Relaxed crystal structures

TiTa2N3 (R-3m), relaxed in r2SCAN:
{"group": "R-3m", "cell": {"a": 2.974, "c": 24.037}, "sites": [["Ti", "3a", 0, 0, 0], ["Ta", "6c", 0, 0, 0.2254], ["N", "6c", 0, 0, 0.3857], ["N", "3b", 0, 0, 0.5]]}

VN (R-3m), relaxed in r2SCAN:
{"group": "R-3m", "cell": {"a": 2.744, "c": 54.988}, "sites": [["V", "3a", 0, 0, 0], ["V", "6c", 0, 0, 0.0476], ["V", "6c", 0, 0, 0.0956], ["V", "6c", 0, 0, 0.1433], ["N", "6c", 0, 0, 0.3577], ["N", "6c", 0, 0, 0.405], ["N", "6c", 0, 0, 0.4527], ["N", "3b", 0, 0, 0.5]]}

VN (R-3m), relaxed in PBEsol:
{"group": "R-3m", "cell": {"a": 2.717, "c": 54.819}, "sites": [["V", "3a", 0, 0, 0], ["V", "6c", 0, 0, 0.0478], ["V", "6c", 0, 0, 0.0957], ["V", "6c", 0, 0, 0.1434], ["N", "6c", 0, 0, 0.3576], ["N", "6c", 0, 0, 0.4051], ["N", "6c", 0, 0, 0.4528], ["N", "3b", 0, 0, 0.5]]}

AlV6N7 (R-3m), relaxed in r2SCAN:
{"group": "R-3m", "cell": {"a": 2.75, "c": 54.253}, "sites": [["Al", "3a", 0, 0, 0], ["V", "6c", 0, 0, 0.0463], ["V", "6c", 0, 0, 0.0946], ["V", "6c", 0, 0, 0.143], ["N", "6c", 0, 0, 0.3552], ["N", "6c", 0, 0, 0.4037], ["N", "6c", 0, 0, 0.4521], ["N", "3b", 0, 0, 0.5]]}

V6SiN7 (R-3m), relaxed in r2SCAN:
{"group": "R-3m", "cell": {"a": 2.738, "c": 54.432}, "sites": [["Si", "3a", 0, 0, 0], ["V", "6c", 0, 0, 0.0467], ["V", "6c", 0, 0, 0.0948], ["V", "6c", 0, 0, 0.143], ["N", "6c", 0, 0, 0.3522], ["N", "6c", 0, 0, 0.4035], ["N", "6c", 0, 0, 0.4519], ["N", "3b", 0, 0, 0.5]]}

AlCr2V4N7 (R-3m), no spin, relaxed in r2SCAN:
{"group": "R-3m", "cell": {"a": 2.74, "c": 53.873}, "sites": [["Al", "3a", 0, 0, 0], ["Cr", "6c", 0, 0, 0.0461], ["V", "6c", 0, 0, 0.094], ["V", "6c", 0, 0, 0.1428], ["N", "6c", 0, 0, 0.3554], ["N", "6c", 0, 0, 0.4033], ["N", "6c", 0, 0, 0.4516], ["N", "3b", 0, 0, 0.5]]}

AlV14N15 (R-3m), relaxed in r2SCAN:
{"group": "R-3m", "cell": {"a": 2.738, "c": 117.486}, "sites": [["Al", "3a", 0, 0, 0], ["V", "6c", 0, 0, 0.0214], ["V", "6c", 0, 0, 0.0437], ["V", "6c", 0, 0, 0.0661], ["V", "6c", 0, 0, 0.0885], ["V", "6c", 0, 0, 0.1109], ["V", "6c", 0, 0, 0.1333], ["V", "6c", 0, 0, 0.1557], ["N", "6c", 0, 0, 0.3434], ["N", "6c", 0, 0, 0.3659], ["N", "6c", 0, 0, 0.3883], ["N", "6c", 0, 0, 0.4107], ["N", "6c", 0, 0, 0.4331], ["N", "6c", 0, 0, 0.4555], ["N", "6c", 0, 0, 0.4778], ["N", "3b", 0, 0, 0.5]]}

AlV14N15 (R3m), relaxed in r2SCAN:
{"group": "R3m", "cell": {"a": 2.736, "c": 117.52}, "sites": [["Al", "3a", 0, 0, -0.0002], ["V", "3a", 0, 0, 0.0213], ["V", "3a", 0, 0, 0.0436], ["V", "3a", 0, 0, 0.066], ["V", "3a", 0, 0, 0.0884], ["V", "3a", 0, 0, 0.1108], ["V", "3a", 0, 0, 0.1332], ["V", "3a", 0, 0, 0.1556], ["V", "3a", 0, 0, 0.178], ["V", "3a", 0, 0, 0.2004], ["V", "3a", 0, 0, 0.2228], ["V", "3a", 0, 0, 0.2452], ["V", "3a", 0, 0, 0.2676], ["V", "3a", 0, 0, 0.29], ["V", "3a", 0, 0, 0.3123], ["N", "3a", 0, 0, 0.3434], ["N", "3a", 0, 0, 0.3658], ["N", "3a", 0, 0, 0.3882], ["N", "3a", 0, 0, 0.4106], ["N", "3a", 0, 0, 0.433], ["N", "3a", 0, 0, 0.4554], ["N", "3a", 0, 0, 0.4778], ["N", "3a", 0, 0, 0.5002], ["N", "3a", 0, 0, 0.5225], ["N", "3a", 0, 0, 0.5449], ["N", "3a", 0, 0, 0.5673], ["N", "3a", 0, 0, 0.5897], ["N", "3a", 0, 0, 0.6121], ["N", "3a", 0, 0, 0.6345], ["N", "3a", 0, 0, 0.6568]]}

AlV14N15 (R-3m), relaxed in r2SCAN:
{"group": "R-3m", "cell": {"a": 2.736, "c": 235.082}, "sites": [["Al", "3a", 0, 0, 0], ["Al", "3b", 0, 0, 0.5], ["V", "6c", 0, 0, 0.0107], ["V", "6c", 0, 0, 0.0219], ["V", "6c", 0, 0, 0.0331], ["V", "6c", 0, 0, 0.0443], ["V", "6c", 0, 0, 0.0554], ["V", "6c", 0, 0, 0.0666], ["V", "6c", 0, 0, 0.0778], ["V", "6c", 0, 0, 0.089], ["V", "6c", 0, 0, 0.1002], ["V", "6c", 0, 0, 0.1114], ["V", "6c", 0, 0, 0.1226], ["V", "6c", 0, 0, 0.1338], ["V", "6c", 0, 0, 0.145], ["V", "6c", 0, 0, 0.1562], ["N", "6c", 0, 0, 0.3283], ["N", "6c", 0, 0, 0.3171], ["N", "6c", 0, 0, 0.3059], ["N", "6c", 0, 0, 0.2947], ["N", "6c", 0, 0, 0.2835], ["N", "6c", 0, 0, 0.2723], ["N", "6c", 0, 0, 0.2611], ["N", "6c", 0, 0, 0.2499], ["N", "6c", 0, 0, 0.2387], ["N", "6c", 0, 0, 0.2275], ["N", "6c", 0, 0, 0.2163], ["N", "6c", 0, 0, 0.2051], ["N", "6c", 0, 0, 0.1939], ["N", "6c", 0, 0, 0.1827], ["N", "6c", 0, 0, 0.1716]]}

AlV8N9 (R-3m), relaxed in r2SCAN:
{"group": "R-3m", "cell": {"a": 2.742, "c": 140.259}, "sites": [["Al", "3a", 0, 0, 0], ["Al", "3b", 0, 0, 0.5], ["V", "6c", 0, 0, 0.0179], ["V", "6c", 0, 0, 0.0366], ["V", "6c", 0, 0, 0.0554], ["V", "6c", 0, 0, 0.0741], ["V", "6c", 0, 0, 0.0929], ["V", "6c", 0, 0, 0.1116], ["V", "6c", 0, 0, 0.1304], ["V", "6c", 0, 0, 0.1491], ["N", "6c", 0, 0, 0.3249], ["N", "6c", 0, 0, 0.3061], ["N", "6c", 0, 0, 0.2873], ["N", "6c", 0, 0, 0.2686], ["N", "6c", 0, 0, 0.2498], ["N", "6c", 0, 0, 0.2311], ["N", "6c", 0, 0, 0.2123], ["N", "6c", 0, 0, 0.1936], ["N", "6c", 0, 0, 0.1749]]}

AlV8N9 (P63/mmc), relaxed in r2SCAN:
{"group": "P6_3/mmc", "cell": {"a": 2.743, "c": 46.647}, "sites": [["Al", "2a", 0, 0, 0], ["V", "4f", "1/3", "2/3", 0.5528], ["V", "4f", "1/3", "2/3", 0.609], ["V", "4f", "1/3", "2/3", 0.6654], ["V", "4f", "1/3", "2/3", 0.7218], ["N", "4f", "1/3", "2/3", 0.0248], ["N", "4f", "1/3", "2/3", 0.0808], ["N", "4f", "1/3", "2/3", 0.1372], ["N", "4f", "1/3", "2/3", 0.1936], ["N", "2c", "1/3", "2/3", 0.25]]}
